Relaxed structures: Fd-3m Ge(111) on P-6m2 InSe(0001)

1 cell of Ge(111) on 1 of InSe(0001), with [01-1] along [11-20]; the film is strained by +0.6% and +0.6% in the plane and −0.2% along its normal. The learned potential PET-MAD placed the film on the substrate, for up to three pairs of terminations. DFT then relaxed up to 6 Å on each side of the interface, with the rest of the substrate held and the rest of the film rigid, and the same atoms of each slab alone.

The strained slab of Fd-3m Ge(111) alone (Ge14H), relaxed in r2SCAN+rVV10:
15
Lattice="4.026 0 0 -2.013 3.4866 0 0 0 35.84" pbc="T T F"
Ge -0.03 2.25 7.062
Ge 1.979 3.414 7.782
Ge 1.968 3.418 10.271
Ge 1.965 1.096 11.069
Ge 1.973 1.09 13.536
Ge -0.04 2.253 14.343
Ge -0.04 2.253 16.794
Ge 1.973 3.415 17.602
Ge 1.973 3.415 20.053
Ge 1.973 1.09 20.861
Ge 1.976 1.096 23.31
Ge -0.037 2.259 24.121
Ge -0.038 2.259 26.567
Ge 1.976 3.422 27.335
H 1.977 3.423 28.878
